Relaxed crystal structures

LuCo2 (Fd-3m), no spin, relaxed in r2SCAN:
{"group": "Fd-3m", "origin": 2, "cell": {"a": 6.936}, "sites": [["Lu", "8b", 0.375, 0.375, 0.375], ["Co", "16c", 0, 0, 0]]}

YbHfCo4 (F-43m), relaxed in r2SCAN:
{"group": "F-43m", "cell": {"a": 6.975}, "sites": [["Yb", "4a", 0, 0, 0], ["Hf", "4c", 0.25, 0.25, 0.25], ["Co", "16e", 0.6245, 0.6245, 0.6245]]}

Co2VSb (Fm-3m), relaxed in r2SCAN:
{"group": "Fm-3m", "cell": {"a": 5.986}, "sites": [["Sb", "4a", 0, 0, 0], ["V", "4b", 0.5, 0.5, 0.5], ["Co", "8c", 0.25, 0.25, 0.25]]}

Co2NbSb (Fm-3m), relaxed in r2SCAN:
{"group": "Fm-3m", "cell": {"a": 6.142}, "sites": [["Sb", "4a", 0, 0, 0], ["Nb", "4b", 0.5, 0.5, 0.5], ["Co", "8c", 0.25, 0.25, 0.25]]}

Mn3Co4As4 (R3m), relaxed in r2SCAN:
{"group": "R3m", "cell": {"a": 7.762, "c": 9.524}, "sites": [["Mn", "9b", 0.1634, 0.8366, 0], ["Co", "3a", 0, 0, 0.8955], ["Co", "9b", 0.1695, 0.8305, 0.2522], ["As", "3a", 0, 0, 0.1711], ["As", "9b", 0.1646, 0.8354, 0.5014]]}

Mn4Co4SbAs3 (P-43m), relaxed in r2SCAN:
{"group": "P-43m", "cell": {"a": 5.621}, "sites": [["Mn", "1a", 0, 0, 0], ["Mn", "3c", 0, 0.5, 0.5], ["Sb", "1b", 0.5, 0.5, 0.5], ["As", "3d", 0.5, 0, 0], ["Co", "4e", 0.2395, 0.2395, 0.2395]]}

Sc3Co4Ag (Im-3m), relaxed in r2SCAN:
{"group": "Im-3m", "cell": {"a": 6.222}, "sites": [["Ag", "2a", 0, 0, 0], ["Sc", "6b", 0, 0.5, 0.5], ["Co", "8c", 0.25, 0.25, 0.25]]}

Ti3Co2Cd (Fd-3m), relaxed in r2SCAN:
{"group": "Fd-3m", "origin": 2, "cell": {"a": 11.326}, "sites": [["Ti", "48f", 0.8136, 0.125, 0.125], ["Cd", "16c", 0, 0, 0], ["Co", "32e", 0.2277, 0.2277, 0.2277]]}
